Relaxed structures: amorphous Si55Al35La10 oxide

A learned potential made each cell by melting and quenching, and DFT then relaxed it at 0 K.

A cell of the glass, with its volume free (Al13La3O64Si20), relaxed in r2SCAN+rVV10:
100
Lattice="11.3252 0 0 0 11.3252 0 0 0 11.3252" pbc="T T T"
O 5.545 10.65 0.242
O 10.203 8.019 0.279
O 9.395 1.942 0.398
O 6.459 3.883 0.546
O 7.663 8.904 0.504
O 10.308 10.808 0.518
Si 8.683 7.665 0.638
Si 4.616 0.597 0.707
O 1.339 1.834 0.715
Al 0.497 7.837 0.718
O 5.832 6.568 0.908
O 1.533 9.319 1.023
Al 1.663 11.238 1.007
O 3.778 8.095 1.403
O 1.043 4.389 1.49
O 3.365 0.095 1.668
O 5.597 1.525 1.673
Si 0.88 2.807 1.947
Si 6.401 2.973 1.862
Si 9.288 2.05 2.015
Si 4.965 7.194 2.066
Si 2.422 8.475 2.149
O 1.333 7.232 2.197
O 8.718 7.192 2.18
Si 10.42 10.826 2.173
O 7.917 2.759 2.429
O 0.605 11.286 2.446
O 10.669 2.759 2.484
O 9.292 0.554 2.675
O 10.085 9.383 2.834
O 5.843 8.233 2.989
O 5.533 3.503 3.128
O 4.236 6.11 3.071
O 1.918 2.782 3.176
Si 9.348 8.069 3.389
La 1.926 5.262 3.622
O 2.713 8.979 3.643
La 3.813 1.818 3.92
O 6.783 5.935 3.878
Al 5.31 4.956 4.141
O 10.462 7.156 4.129
Si 6.707 7.502 4.15
O 8.104 8.323 4.394
O 3.649 4.222 4.65
Si 2.419 8.739 5.221
O 0.323 5.311 5.53
Si 10.339 6.303 5.5
O 1.876 0.959 5.615
O 2.191 7.164 5.584
O 5.889 7.584 5.561
O 1.154 9.663 5.575
O 8.969 5.643 5.814
O 5.635 4.686 5.961
O 3.744 9.159 6.057
O 4.187 2.151 6.256
Si 0.972 11.112 6.317
Al 4.083 3.948 6.386
O 10.763 0.189 6.53
Si 5.059 8.436 6.641
Al 1.15 6.333 6.724
O 10.92 7.312 6.744
O 2.246 3.74 6.829
Al 2.588 1.869 6.958
O 6.029 9.603 7.122
La 7.288 5.665 7.222
O 8.291 8.215 7.743
O 4.781 7.271 7.762
O 8.246 10.852 7.79
O 1.714 11.005 7.765
Si 7.369 9.557 8.033
Al 9.914 11.175 8.007
Al 10.028 8.083 8.126
O 4.038 4.73 8.207
O 1.63 5.975 8.37
Al 2.394 3.983 8.582
O 10.752 9.642 8.596
O 2.467 2.132 8.674
Si 4.592 6.118 8.904
O 8.411 4.729 8.975
O 10.137 6.763 9.209
Al 1.128 10.192 9.187
O 1.728 8.549 9.34
O 10.172 0.773 9.465
O 6.725 9.412 9.519
O 6.002 5.791 9.56
Si 1.995 7.025 9.615
Si 9.381 5.542 9.924
O 3.522 6.649 9.977
O 1.852 3.849 10.238
Al 2.282 1.772 10.398
O 1.635 11.294 10.496
O 7.958 0.002 10.808
O 10.399 4.707 10.82
Si 9.48 0.555 10.889
O 3.954 1.508 10.897
O 1.149 6.562 10.944
Si 6.941 10.09 10.963
O 8.264 6.3 11.065
Al 0.738 4.798 11.161
Al 6.595 5.463 11.187

A cell of the glass, with its volume free (Al12La4O64Si20), relaxed in r2SCAN+rVV10:
100
Lattice="10.997 0 0 0 10.997 0 0 0 10.997" pbc="T T T"
O 9.744 7.41 0.088
Si 4.424 2.787 0.228
O 4.975 4.33 0.155
La 4.125 6.598 0.15
La 7.426 3.689 0.323
O 9.758 10.741 0.4
O 5.683 1.84 0.705
O 1.793 3.957 0.688
O 1.803 7.57 0.665
Al 9.757 9.023 0.886
O 4.898 8.503 1.141
O 3.558 2.308 1.585
O 0.156 5.879 2.016
Si 0.862 7.339 1.981
O 6.939 6.524 2.073
O 0.058 8.738 2.079
O 8.374 9.073 2.106
Al 4.859 1.136 2.268
O 8.111 1.592 2.32
Al 2.25 3.275 2.253
O 6.1 10.668 2.347
O 4.335 6.074 2.385
Si 4.939 9.435 2.427
O 6.205 3.99 2.481
O 9.131 4.012 2.52
O 3.761 10.632 2.461
Al 7.828 10.805 2.537
Si 5.838 5.555 2.701
O 1.125 2.236 3.083
Si 10.124 5.245 3.121
Al 8.002 7.549 3.06
O 1.952 7.343 3.16
Si 8.691 2.641 3.38
O 2.716 4.35 3.514
Al 3.013 6.01 3.592
O 9.283 6.508 3.573
La 1.837 9.978 3.747
O 4.938 8.575 3.817
O 5.019 1.987 3.912
Al 5.849 3.541 4.197
O 10.986 4.452 4.245
O 8.155 10.783 4.225
O 9.878 2.129 4.314
O 5.709 5.446 4.335
Si 0.347 2.845 4.356
O 7.613 3.096 4.572
O 10.897 10.618 4.595
O 7.198 7.611 4.697
Al 5.354 7.206 4.965
O 3.495 6.806 5.104
Si 9.408 10.433 5.1
O 2.977 0.759 5.215
O 1.472 8.604 5.608
Al 4.55 1.665 5.675
O 9.279 8.865 5.663
O 0.976 2.505 5.796
O 5.757 3.222 6.026
Si 7.859 8.159 6.118
Si 2.399 7.412 6.171
Si 7.406 3.306 6.279
Si 2.052 1.435 6.382
O 5.558 0.564 6.492
O 6.738 9.26 6.492
O 9.376 0.168 6.562
O 8.144 4.657 6.631
O 5.49 6.709 6.626
O 1.524 6.204 6.735
O 3.274 2.385 7.013
O 8.022 2.219 7.29
O 3.194 8.271 7.326
O 1.434 0.388 7.395
O 8.188 7.256 7.378
Si 6.151 10.437 7.416
La 0.197 9.578 7.456
Si 8.621 0.828 7.83
Si 5.074 5.891 7.926
Al 7.865 5.678 8.024
O 3.735 4.993 8.065
Al 1.186 5.685 8.34
O 5.048 9.849 8.432
O 7.383 10.945 8.356
Al 3.161 3.397 8.48
O 6.287 5.029 8.487
Si 4.097 8.6 8.612
O 10.583 6.285 8.701
O 9.854 0.644 8.88
O 1.427 3.966 9.019
O 4.917 7.22 8.987
O 2.092 6.682 9.446
O 0.505 9.003 9.666
O 3.708 2.478 9.825
O 8.33 5.576 9.753
O 3.153 8.901 9.903
Si 9.822 6.102 10.114
Si 1.722 8.114 10.115
Si 9.841 1.097 10.477
O 8.539 2.025 10.53
Si 0.706 3.63 10.553
O 0.163 2.088 10.662
O 10.471 4.691 10.725

A cell of the glass, with its volume free (Al12La4O62Si19), relaxed in r2SCAN+rVV10:
97
Lattice="10.8258 0 0 0 10.8258 0 0 0 10.8258" pbc="T T T"
O 9.264 4.076 0.263
La 1.677 8.322 0.41
O 9.754 8.757 0.437
La 1.269 4.407 0.542
Al 5.348 4.768 0.531
O 8.09 6.577 0.483
O 5.271 2.966 0.959
Si 8.435 5.127 1.16
O 3.354 9.962 1.576
O 7.01 4.57 1.701
O 2.194 6.332 1.735
O 4.852 6.082 1.777
O 8.029 2.014 1.924
O 7.601 9.157 1.882
Si 9.192 9.208 1.923
Al 6.578 2.915 2.15
La 5.501 8.683 2.124
O 0.991 9.351 2.132
O 9.642 10.737 2.229
O 0.817 3.28 2.37
O 9.461 5.508 2.358
Si 3.494 5.987 2.679
Si 2.2 10.213 2.716
O 1.756 0.927 2.9
Si 8.814 1.075 2.945
O 9.799 8.112 2.949
O 3.38 4.486 3.296
Si 0.87 2.147 3.465
O 5.592 2.24 3.523
Si 9.414 6.659 3.506
O 5.399 10.37 3.618
O 3.617 7.262 3.793
O 10.052 1.815 3.882
O 7.852 6.879 3.998
O 7.764 0.597 4.057
O 2.567 9.628 4.203
Si 6.147 0.772 4.296
Al 4.504 3.566 4.26
O 5.753 4.722 4.546
O 7.972 3.37 4.716
O 10.34 6.155 4.667
Si 2.809 8.203 4.895
O 1.424 2.431 4.951
Al 9.361 2.595 5.447
Si 6.924 4.264 5.508
Si 7.406 7.086 5.529
O 5.82 7.167 5.627
O 1.688 7.398 5.648
O 5.959 1.078 5.824
O 3.846 2.894 5.811
Al 0.749 5.914 5.825
Si 2.221 3.194 6.138
O 2.016 4.764 6.089
O 10.226 3.888 6.189
O 7.814 5.563 6.211
O 3.776 8.749 6.28
O 8.089 8.216 6.395
O 8.829 1.55 6.673
O 6.246 3.642 6.847
Al 5.093 1.977 6.994
Al 4.863 7.428 6.992
O 1.673 10.149 6.985
Al 9.302 4.964 7.148
Si 3.257 10.045 7.305
O 4 0.601 7.447
O 10.592 6.169 7.368
O 1.941 2.476 7.559
O 9.87 10.349 7.803
O 4.199 6.148 7.926
Al 7.598 8.851 7.936
Si 8.661 0.659 7.978
O 7.365 10.541 8.086
O 5.811 8.339 8.234
Si 0.565 10.13 8.189
O 8.428 4.134 8.44
Al 6.596 3.836 8.598
O 5.574 2.344 8.717
Al 0.496 6.944 8.717
O 3.483 9.367 8.802
O 0.718 8.678 8.898
Si 1.432 2.111 9.051
O 8.483 7.918 9.075
O 1.031 0.524 9.175
O 8.768 1.543 9.335
O 1.998 6.317 9.338
O 0.236 3.159 9.404
Si 3.607 6.085 9.421
Si 4.85 8.771 9.514
Al 9.325 3.14 9.623
O 6.253 4.913 9.871
O 2.506 2.357 10.225
O 10.483 6.571 10.223
O 4.215 7.441 10.235
La 4.537 1.247 10.439
Si 9.122 7.475 10.447
O 3.718 4.87 10.467
O 5.465 9.752 10.584

A cell of the glass, with its volume free (Al13La3O64Si20), relaxed in r2SCAN+rVV10:
100
Lattice="11.1747 0 0 0 11.1747 0 0 0 11.1747" pbc="T T T"
O 5.759 1.726 0.05
O 3.578 7.371 0.241
Al 7.449 1.58 0.464
O 10.587 1.73 0.504
O 8.146 3.151 0.602
O 1.085 6.438 0.64
Al 5.29 7.569 0.612
O 1.528 9.027 0.707
O 10.452 10.355 0.767
Si 4.687 2.62 0.919
Si 0.106 3.07 0.991
Si 2.195 7.552 0.987
O 5.918 6.1 1.183
O 3.833 1.416 1.642
O 10.31 4.238 1.638
Si 0.638 10.035 1.573
O 5.107 8.929 1.758
O 7.532 0.834 2.029
O 5.43 3.617 1.968
Si 8.715 3.759 1.952
O 1.448 0.104 2.132
O 1.249 2.885 2.088
Si 6.118 5.063 2.372
Al 2.332 1.534 2.491
O 7.764 4.889 2.568
O 2.382 7.603 2.642
O 0.232 9.188 2.989
O 9.036 2.648 3.119
Si 8.418 1.137 3.305
Si 5.417 9.205 3.321
O 9.593 0.086 3.548
O 5.684 10.782 3.49
O 5.581 5.573 3.807
Si 1.374 8.13 3.772
O 6.591 8.247 3.919
O 2.531 2.224 4.069
O 0.504 6.829 4.214
La 0.862 4.211 4.284
O 4.135 8.953 4.313
Al 10.526 10.098 4.343
O 7.534 1.176 4.734
Al 6.358 6.766 4.8
Al 5.88 0.504 4.919
O 1.617 9.017 5.071
O 11.024 2.602 5.24
O 4.931 1.898 5.258
O 9.786 8.806 5.276
Al 10.378 7.123 5.377
Si 3.355 2.006 5.452
O 10.056 5.371 5.471
O 0.337 11.105 5.494
O 7.693 6.166 5.726
Al 4.605 8.998 5.953
O 2.91 3.476 6.136
O 2.82 0.669 6.151
Si 10.98 1.35 6.206
O 8.209 3.508 6.208
O 5.314 7.379 6.226
Al 1.926 10.349 6.244
Al 8.064 1.827 6.336
Si 8.662 5.021 6.303
O 5.712 10.388 6.266
O 9.499 0.845 6.656
O 1.838 5.709 6.902
O 10.994 7.456 7.008
O 3.253 9.309 7.044
Si 2.986 4.566 7.342
O 6.992 1.068 7.425
O 4.456 5.242 7.441
O 0.577 1.72 7.592
La 9.83 9.606 7.645
Si 5.207 6.65 7.727
Si 6.356 10.828 7.789
O 8.994 5.299 7.889
Si 0.957 6.7 7.861
O 1.089 10.419 7.87
O 7.445 9.588 8.11
O 6.619 6.662 8.447
O 4.312 7.664 8.601
Si 3.097 8.739 8.611
O 2.474 4.015 8.713
O 1.781 7.781 8.671
Si 0.945 0.627 8.755
O 0.053 5.987 9.049
O 5.329 10.866 8.966
Si 9.474 6.164 9.128
O 8.984 7.731 9.094
Al 7.19 8.142 9.21
O 10.72 0.153 9.523
O 1.924 1.366 9.791
O 3.051 9.789 9.769
Al 2.31 3.063 10.101
O 9.498 5.601 10.626
O 6.229 8.484 10.602
O 8.43 0.505 10.657
O 0.765 3.81 10.843
Al 0.064 5.481 10.858
Si 9.983 0.397 10.97
La 4.658 10.604 11.083
O 3.625 3.362 11.151

A cell of the glass, with its volume free (Al12La4O62Si19), relaxed in r2SCAN+rVV10:
97
Lattice="11.2276 0 0 0 11.2276 0 0 0 11.2276" pbc="T T T"
O 4.713 10.105 0.164
O 3.093 1.119 0.559
O 6.911 8.328 0.572
O 1.443 4.442 0.751
La 0.553 1.06 0.883
O 8.737 4.442 1.014
O 5.145 2.581 1.24
O 0.819 8.27 1.295
Al 3.858 10.91 1.413
Si 7.747 8.086 1.902
O 2.315 10.303 1.912
O 8.769 6.841 1.965
O 8.678 9.437 2.048
Si 1.1 4.608 2.325
Si 9.232 5.315 2.265
O 10.879 5.284 2.459
Si 1.756 8.898 2.454
O 4.914 0.305 2.616
Si 4.956 1.908 2.723
O 2.932 7.889 2.835
O 1.034 3.062 2.96
O 2.358 5.332 3.013
O 7.932 0.579 3.056
O 6.721 7.948 3.184
Si 8.871 10.493 3.225
O 10.422 11.086 3.191
O 3.502 2.37 3.276
O 6.148 2.387 3.695
O 8.634 4.794 3.698
Si 3.06 6.581 3.812
O 0.947 9.286 3.869
O 1.444 0.738 4.028
Si 2.066 2.258 3.965
O 4.66 6.393 3.999
Si 7.248 1.371 4.308
Si 0.378 10.772 4.274
Si 5.983 7.208 4.438
O 8.554 9.794 4.632
Si 8.486 5.584 5.134
O 6.409 0.218 5.235
O 6.963 6.169 5.179
O 9.594 6.735 5.208
O 2.273 6.785 5.163
O 8.283 2.025 5.306
Al 7.035 9.732 5.428
O 2.193 2.798 5.455
O 5.704 8.483 5.467
O 11.081 10.625 5.797
La 0.327 7.431 6.001
O 4.708 2.252 6.449
O 8.638 4.661 6.516
Al 5.529 0.752 6.739
Si 3.222 2.783 6.739
O 0.078 5.137 6.973
O 7.171 9.531 7.121
O 4.578 10.602 7.167
La 8.687 2.387 7.446
O 3.017 4.216 7.402
Si 10.659 10.521 7.389
Al 5.425 9.028 7.516
O 2.596 1.575 7.702
O 9.292 0.02 7.81
Al 1.606 5.146 7.795
Al 9.762 5.293 7.76
O 10.63 8.953 7.776
O 11.151 2.36 7.949
O 6.78 0.912 8.04
O 1.694 6.857 8
O 0.787 11.053 8.142
O 9.347 6.834 8.317
O 4.02 8.286 8.308
Si 1.145 1.383 8.371
Al 7.673 10.38 8.638
Si 9.774 8.182 9.029
O 9.714 4.201 9.188
Al 2.781 7.455 9.195
O 5.969 9.584 9.172
La 3.602 10.543 9.315
O 1.254 4.449 9.462
O 8.622 9.152 9.467
Al 11.209 3.195 9.613
Al 6.634 1.398 9.798
O 1.26 1.779 9.929
O 7.626 2.786 9.884
O 4.908 1.534 9.999
O 2.069 8.81 10.146
O 10.827 7.908 10.236
O 2.977 6.186 10.395
O 7.329 11.172 10.443
O 3.497 3.618 10.68
Si 2.359 4.756 10.669
Al 8.884 3.589 10.762
Al 6.37 9.686 10.882
O 10.329 2.585 11.027
Si 0.655 8.874 10.996
O 0.203 10.414 11.085
Si 4.136 2.265 11.224

A cell of the glass, with its volume free (Al13La3O64Si20), relaxed in r2SCAN+rVV10:
100
Lattice="11.0108 0 0 0 11.0108 0 0 0 11.0108" pbc="T T T"
Al 5.18 5.602 0.087
O 8.289 7.363 0.128
O 8.44 1.435 0.261
O 5.582 7.221 0.514
O 4.412 0.762 0.843
O 9.152 9.827 0.772
O 10.364 4.332 0.921
O 6.459 10.158 0.915
O 2.73 2.482 1.047
O 4.224 4.557 0.997
Si 2.75 0.853 1.105
Al 4.548 2.803 1.102
Al 8.041 0.053 1.221
O 3.158 7.034 1.462
La 1.956 4.827 1.604
Al 5.965 8.527 1.568
Al 8.581 7.104 2.148
Si 9.6 4.252 2.365
O 8.473 5.388 2.369
O 2.504 0.269 2.577
O 5.389 2.776 2.616
O 10.076 7.729 2.623
O 7.254 8.118 2.643
O 8.983 2.819 2.795
O 4.667 8.726 2.794
O 7.791 0.474 2.904
Si 3.74 7.386 2.998
O 10.908 4.404 3.357
O 0.668 1.846 3.55
O 2.375 3.897 3.57
Si 1.413 0.412 3.774
Si 8.357 1.725 3.788
O 4.681 6.299 3.763
O 0.428 10.201 3.774
O 2.39 7.515 3.873
Al 10.463 8.762 3.938
Si 0.96 3.348 4.08
Si 5.541 2.52 4.153
O 4.874 1.051 4.517
La 6.469 9.52 4.466
O 7.103 2.386 4.611
O 8.967 9.5 4.606
O 9.374 1.135 4.93
Al 5.302 5.448 5.145
O 2.296 0.557 5.166
O 4.923 3.677 5.174
O 0.179 7.859 5.241
Si 1.69 7.422 5.359
O 6.983 5.557 5.631
Si 3.787 0.729 5.707
O 0.781 3.408 5.67
Si 9.044 10.716 5.665
O 1.76 5.895 5.912
O 6.816 8.093 6.102
O 4.417 10.295 6.243
O 7.497 10.895 6.167
O 2.577 8.382 6.319
Si 7.437 6.732 6.618
Si 1.351 4.532 6.687
O 4.124 1.825 6.848
O 4.556 5.579 6.774
O 9.043 6.661 6.887
O 9.976 10.282 6.909
Al 4.215 3.694 6.997
Si 3.553 9.253 7.254
O 2.572 3.959 7.522
O 0.013 4.839 7.601
La 6.34 1.057 7.692
Si 10.163 6.158 7.889
O 4.591 8.29 7.981
Al 4.918 6.623 8.131
O 5.527 3.557 8.222
O 6.816 6.569 8.242
O 2.821 10.236 8.268
O 0.196 7.303 8.367
Si 9.825 10.274 8.513
O 8.956 0.631 8.808
O 7.716 2.77 9.122
O 8.954 9.022 9.202
O 0.198 10.215 9.246
O 9.344 5.621 9.292
O 5.761 0.072 9.537
Si 6.347 3.498 9.603
O 10.239 2.852 9.717
O 4.215 6.275 9.735
Al 1.844 10.017 9.66
Si 8.957 1.907 9.841
Al 7.759 6.322 9.768
Si 0.798 7.206 9.886
O 2.137 8.142 10.021
Al 10.529 4.482 10.208
O 6.699 4.984 10.316
O 0.941 5.621 10.268
O 5.595 2.708 10.722
Al 3.737 7.709 10.845
Si 9.335 8.639 10.767
O 10.768 7.912 10.881
O 4.257 9.354 10.949
Si 5.194 10.648 10.943
O 1.994 0.066 10.988
